Relaxed structures from a DFT study of a free-standing (0001) film of 2 cation layers cut from hexagonal (P-3m1) La2O3; indexed on a 3.9 × 3.9 × 6.1 Å cell, bare

They can include metastable forms, forms that only their symmetry keeps from distorting, and reference structures, such as a clean host or a free molecule. Many lattices were held, and may come from another functional. Learned potentials proposed many of the starting structures, and made any amorphous part.

A film (2 La and 3 O atoms), relaxed in r2SCAN+rVV10:
5
Lattice="3.9274 0 0 1.9637 3.4013 0 0 0 18.2" pbc="T T F"
O 1.98 1.127 7.003
La 3.944 2.26 7.608
O 1.98 3.394 9.1
La 1.98 1.127 10.592
O 3.944 2.26 11.197
